Relaxed structures from a DFT study of CCHCHCHCCH2CH2CO adsorbed on Rh(111)

They can include metastable forms and reference structures, such as a clean host or a free molecule. Learned potentials proposed many of the starting structures, and made any amorphous part.

A slab (C8H7ORh64), relaxed in rev-vdW-DF2 with the first 32 atoms held:
80
Lattice="10.7803 0 0 -5.3901 9.336 0 0 0 22.5" pbc="T T F"
Rh 0 1.556 6
Rh 2.695 1.556 6
Rh 5.39 1.556 6
Rh 8.085 1.556 6
Rh -1.347 3.89 6
Rh 1.347 3.89 6
Rh 4.043 3.89 6
Rh 6.738 3.89 6
Rh -2.695 6.224 6
Rh 0 6.224 6
Rh 2.695 6.224 6
Rh 5.39 6.224 6
Rh -4.043 8.558 6
Rh -1.348 8.558 6
Rh 1.348 8.558 6
Rh 4.043 8.558 6
Rh 1.347 0.778 8.2
Rh 4.043 0.778 8.2
Rh 6.738 0.778 8.2
Rh 9.433 0.778 8.2
Rh 0 3.112 8.2
Rh 2.695 3.112 8.2
Rh 5.39 3.112 8.2
Rh 8.085 3.112 8.2
Rh -1.347 5.446 8.2
Rh 1.347 5.446 8.2
Rh 4.043 5.446 8.2
Rh 6.738 5.446 8.2
Rh -2.695 7.78 8.2
Rh 0 7.78 8.2
Rh 2.695 7.78 8.2
Rh 5.39 7.78 8.2
Rh 0.006 0.009 10.37
Rh 2.696 0.017 10.36
Rh 5.369 0.01 10.365
Rh 8.08 0 10.362
Rh -1.32 2.322 10.387
Rh 1.356 2.338 10.39
Rh 4.034 2.334 10.381
Rh 6.729 2.333 10.354
Rh -2.685 4.672 10.357
Rh 0.003 4.666 10.372
Rh 2.687 4.662 10.372
Rh 5.383 4.669 10.353
Rh -1.355 7.025 10.377
Rh 1.345 7.001 10.357
Rh 4.048 6.998 10.375
Rh 6.724 7.002 10.401
Rh 5.421 1.578 12.523
Rh 8.054 1.556 12.525
Rh -1.36 3.901 12.522
Rh 6.777 3.882 12.507
Rh -2.681 6.197 12.52
Rh -0.01 6.235 12.538
Rh 2.639 6.261 12.519
Rh -4.104 8.532 12.533
Rh 1.307 8.567 12.536
Rh 3.974 8.554 12.52
Rh 4.088 3.947 12.605
Rh 5.391 6.235 12.592
Rh -0.083 1.541 12.693
Rh 2.716 1.666 12.731
Rh 1.356 3.912 12.66
Rh -1.354 8.568 12.678
C 2.64 0.028 13.825
C 1.862 2.757 14.292
C 4.461 4.518 14.412
C 0.577 2.118 14.628
O 5.048 5.605 14.634
C -3.895 9.054 14.621
C 0.423 0.701 14.771
H -0.154 2.734 15.171
H -3.94 8.153 15.243
H 10.307 0.348 15.291
H 4.576 2.661 15.404
C 2.529 3.33 15.54
C 4.034 3.614 15.535
H 1.983 4.256 15.807
H 2.343 2.62 16.368
H 4.334 4.065 16.496

A slab (C8H7ORh64), relaxed in rev-vdW-DF2 with the first 32 atoms held:
80
Lattice="10.7803 0 0 -5.3901 9.336 0 0 0 22.5" pbc="T T F"
Rh 0 1.556 6
Rh 2.695 1.556 6
Rh 5.39 1.556 6
Rh 8.085 1.556 6
Rh -1.347 3.89 6
Rh 1.347 3.89 6
Rh 4.043 3.89 6
Rh 6.738 3.89 6
Rh -2.695 6.224 6
Rh 0 6.224 6
Rh 2.695 6.224 6
Rh 5.39 6.224 6
Rh -4.043 8.558 6
Rh -1.348 8.558 6
Rh 1.348 8.558 6
Rh 4.043 8.558 6
Rh 1.347 0.778 8.2
Rh 4.043 0.778 8.2
Rh 6.738 0.778 8.2
Rh 9.433 0.778 8.2
Rh 0 3.112 8.2
Rh 2.695 3.112 8.2
Rh 5.39 3.112 8.2
Rh 8.085 3.112 8.2
Rh -1.347 5.446 8.2
Rh 1.347 5.446 8.2
Rh 4.043 5.446 8.2
Rh 6.738 5.446 8.2
Rh -2.695 7.78 8.2
Rh 0 7.78 8.2
Rh 2.695 7.78 8.2
Rh 5.39 7.78 8.2
Rh 8.08 4.665 10.348
Rh 0 0.006 10.36
Rh 2.699 0.003 10.361
Rh 5.38 0.006 10.364
Rh 8.075 0.005 10.356
Rh -1.348 2.348 10.368
Rh 1.356 2.349 10.379
Rh 4.036 2.336 10.367
Rh 6.737 2.344 10.372
Rh -0.006 4.671 10.375
Rh 2.687 4.666 10.375
Rh 5.387 4.656 10.404
Rh -4.031 6.994 10.362
Rh -1.341 6.994 10.384
Rh 1.318 6.982 10.396
Rh 4.032 6.987 10.356
Rh -0.034 1.489 12.52
Rh 8.073 1.513 12.524
Rh 5.415 1.558 12.534
Rh -2.711 6.306 12.546
Rh 2.69 6.255 12.522
Rh 5.353 6.265 12.515
Rh 4.03 8.55 12.522
Rh -4.056 8.579 12.524
Rh -1.357 8.625 12.53
Rh 1.34 8.571 12.525
Rh 4.081 3.911 12.572
Rh 2.678 1.566 12.656
Rh -1.291 3.837 12.659
Rh 1.358 3.858 12.698
Rh 6.745 3.898 12.652
Rh 0.011 6.286 12.761
C -2.664 4.695 13.803
C -0.001 3.902 14.234
C 2.494 2.843 14.288
O 3.579 3.496 14.536
C -2.344 5.811 14.629
H -0.236 1.799 14.71
C 0.154 5.283 14.698
C -0.943 6.193 14.818
C 0.155 2.731 15.187
H 1.064 5.537 15.258
H -3.096 6.287 15.268
H -0.767 7.118 15.375
C 1.637 2.539 15.521
H 1.841 1.515 15.873
H -0.454 2.874 16.098
H 1.961 3.239 16.309

A slab (C8H7ORh64), relaxed in rev-vdW-DF2 with the first 32 atoms held:
80
Lattice="10.7803 0 0 -5.3901 9.336 0 0 0 22.5" pbc="T T F"
Rh 0 1.556 6
Rh 2.695 1.556 6
Rh 5.39 1.556 6
Rh 8.085 1.556 6
Rh -1.347 3.89 6
Rh 1.347 3.89 6
Rh 4.043 3.89 6
Rh 6.738 3.89 6
Rh -2.695 6.224 6
Rh 0 6.224 6
Rh 2.695 6.224 6
Rh 5.39 6.224 6
Rh -4.043 8.558 6
Rh -1.348 8.558 6
Rh 1.348 8.558 6
Rh 4.043 8.558 6
Rh 1.347 0.778 8.2
Rh 4.043 0.778 8.2
Rh 6.738 0.778 8.2
Rh 9.433 0.778 8.2
Rh 0 3.112 8.2
Rh 2.695 3.112 8.2
Rh 5.39 3.112 8.2
Rh 8.085 3.112 8.2
Rh -1.347 5.446 8.2
Rh 1.347 5.446 8.2
Rh 4.043 5.446 8.2
Rh 6.738 5.446 8.2
Rh -2.695 7.78 8.2
Rh 0 7.78 8.2
Rh 2.695 7.78 8.2
Rh 5.39 7.78 8.2
Rh 2.688 0.009 10.369
Rh 8.093 0.002 10.384
Rh 10.775 0.002 10.381
Rh 1.337 2.339 10.358
Rh 4.035 2.324 10.389
Rh 6.736 2.332 10.37
Rh 9.43 2.321 10.381
Rh -0.003 4.668 10.354
Rh 2.699 4.677 10.371
Rh 5.388 4.683 10.377
Rh 8.082 4.661 10.362
Rh -1.357 7.006 10.361
Rh 1.354 7.016 10.369
Rh 4.047 7.019 10.36
Rh 6.72 7.012 10.362
Rh 0.023 9.324 10.389
Rh 5.387 1.567 12.523
Rh -1.365 3.906 12.53
Rh 1.33 3.92 12.506
Rh 4.052 3.873 12.514
Rh 6.737 3.898 12.54
Rh -2.728 6.22 12.536
Rh -0.061 6.203 12.516
Rh 2.635 6.193 12.539
Rh -4.009 8.539 12.514
Rh -1.366 8.542 12.526
Rh 2.726 1.579 12.587
Rh 8.092 1.571 12.627
Rh 0.07 1.58 12.655
Rh 5.384 6.228 12.684
Rh 1.264 8.539 12.703
Rh 4.05 8.659 12.722
C 3.991 7.029 13.828
C 8.581 0.448 14.273
C 0.833 1.342 14.427
O 2.07 1.492 14.612
C 2.846 6.726 14.626
C 1.93 9.128 14.641
C 1.777 7.711 14.779
H 6.59 0.404 15.191
H 9.107 2.256 15.331
H 2.807 5.831 15.256
H 0.883 7.361 15.304
C 9.271 1.168 15.434
C -0.016 0.913 15.597
H -5.214 9.166 15.723
H 8.776 0.862 16.373
H 0.371 1.421 16.497

A slab (C8H7ORh64), relaxed in rev-vdW-DF2 with the first 32 atoms held:
80
Lattice="10.7803 0 0 -5.3901 9.336 0 0 0 22.5" pbc="T T F"
Rh 0 1.556 6
Rh 2.695 1.556 6
Rh 5.39 1.556 6
Rh 8.085 1.556 6
Rh -1.347 3.89 6
Rh 1.347 3.89 6
Rh 4.043 3.89 6
Rh 6.738 3.89 6
Rh -2.695 6.224 6
Rh 0 6.224 6
Rh 2.695 6.224 6
Rh 5.39 6.224 6
Rh -4.043 8.558 6
Rh -1.348 8.558 6
Rh 1.348 8.558 6
Rh 4.043 8.558 6
Rh 1.347 0.778 8.2
Rh 4.043 0.778 8.2
Rh 6.738 0.778 8.2
Rh 9.433 0.778 8.2
Rh 0 3.112 8.2
Rh 2.695 3.112 8.2
Rh 5.39 3.112 8.2
Rh 8.085 3.112 8.2
Rh -1.347 5.446 8.2
Rh 1.347 5.446 8.2
Rh 4.043 5.446 8.2
Rh 6.738 5.446 8.2
Rh -2.695 7.78 8.2
Rh 0 7.78 8.2
Rh 2.695 7.78 8.2
Rh 5.39 7.78 8.2
Rh -0.01 0.037 10.396
Rh 2.696 0.002 10.366
Rh 5.391 0.005 10.372
Rh 8.081 0.007 10.372
Rh -1.35 2.338 10.383
Rh 1.33 2.332 10.376
Rh 4.033 2.33 10.357
Rh 6.738 2.32 10.381
Rh -2.688 4.66 10.366
Rh -0.01 4.673 10.352
Rh 2.677 4.664 10.365
Rh 5.391 4.665 10.357
Rh -4.043 7.008 10.356
Rh -1.347 6.996 10.367
Rh 1.331 7.008 10.404
Rh 4.028 7.019 10.355
Rh 2.744 1.522 12.527
Rh 1.415 3.849 12.544
Rh 4.052 3.89 12.525
Rh 6.674 3.96 12.52
Rh 2.73 6.223 12.515
Rh 5.373 6.243 12.519
Rh -2.747 6.259 12.522
Rh -1.371 8.538 12.533
Rh 4.057 8.545 12.518
Rh -4.043 8.556 12.533
Rh 1.338 8.516 12.565
Rh 5.391 1.573 12.664
Rh 8.037 1.569 12.696
Rh -1.438 3.874 12.655
Rh -0.01 6.219 12.654
Rh 0.041 1.512 12.764
C -0.003 4.629 13.796
C 8.751 2.726 14.231
C 6.609 1.081 14.283
O 1.222 9.151 14.531
C 0.799 3.792 14.625
C -0.914 1.899 14.695
H 7.04 3.971 14.714
C 0.424 2.39 14.817
C 7.659 3.17 15.187
H 9.628 0.985 15.257
H 1.588 4.203 15.263
H 1.133 1.776 15.381
C 6.766 1.973 15.519
H 5.774 2.293 15.876
H 8.088 3.628 16.097
H 7.218 1.344 16.305

A slab (C8H7ORh64), relaxed in rev-vdW-DF2 with the first 32 atoms held:
80
Lattice="10.7803 0 0 -5.3901 9.336 0 0 0 22.5" pbc="T T F"
Rh 0 1.556 6
Rh 2.695 1.556 6
Rh 5.39 1.556 6
Rh 8.085 1.556 6
Rh -1.347 3.89 6
Rh 1.347 3.89 6
Rh 4.043 3.89 6
Rh 6.738 3.89 6
Rh -2.695 6.224 6
Rh 0 6.224 6
Rh 2.695 6.224 6
Rh 5.39 6.224 6
Rh -4.043 8.558 6
Rh -1.348 8.558 6
Rh 1.348 8.558 6
Rh 4.043 8.558 6
Rh 1.347 0.778 8.2
Rh 4.043 0.778 8.2
Rh 6.738 0.778 8.2
Rh 9.433 0.778 8.2
Rh 0 3.112 8.2
Rh 2.695 3.112 8.2
Rh 5.39 3.112 8.2
Rh 8.085 3.112 8.2
Rh -1.347 5.446 8.2
Rh 1.347 5.446 8.2
Rh 4.043 5.446 8.2
Rh 6.738 5.446 8.2
Rh -2.695 7.78 8.2
Rh 0 7.78 8.2
Rh 2.695 7.78 8.2
Rh 5.39 7.78 8.2
Rh 5.394 0.007 10.387
Rh 1.346 2.332 10.364
Rh 4.039 2.339 10.364
Rh 9.428 2.326 10.364
Rh 6.734 2.362 10.395
Rh -0.002 4.673 10.361
Rh 2.706 4.669 10.365
Rh 5.383 4.675 10.382
Rh 8.068 4.669 10.366
Rh -1.361 7.005 10.366
Rh 1.348 7.009 10.357
Rh 4.04 7.006 10.38
Rh 6.722 7.008 10.354
Rh -2.71 9.333 10.38
Rh 2.697 9.334 10.37
Rh 5.387 9.322 10.368
Rh -0.001 1.524 12.536
Rh 2.675 1.569 12.534
Rh 5.362 1.575 12.516
Rh 8.099 1.569 12.533
Rh -1.297 3.854 12.521
Rh 1.341 3.895 12.522
Rh -2.626 6.187 12.534
Rh -0.008 6.216 12.518
Rh -1.352 8.584 12.518
Rh 4.008 3.913 12.643
Rh 2.641 6.271 12.593
Rh 1.281 8.602 12.565
Rh 3.986 8.563 12.643
Rh 6.799 3.841 12.728
Rh 5.325 6.182 12.658
Rh -4.051 8.563 12.667
C 6.745 6.95 13.797
C 4.736 4.976 14.24
C 2.925 7.575 14.224
O 1.86 8.246 14.52
C 5.893 4.164 14.64
C -3.222 6.113 14.617
C 7.213 4.7 14.786
H 5.685 3.24 15.198
H 7.939 4.095 15.338
H 2.838 5.029 15.292
H -2.433 6.525 15.256
C 3.841 5.483 15.369
C 3.691 7.013 15.418
H 4.686 7.483 15.462
H 4.27 5.155 16.333
H 3.129 7.3 16.322
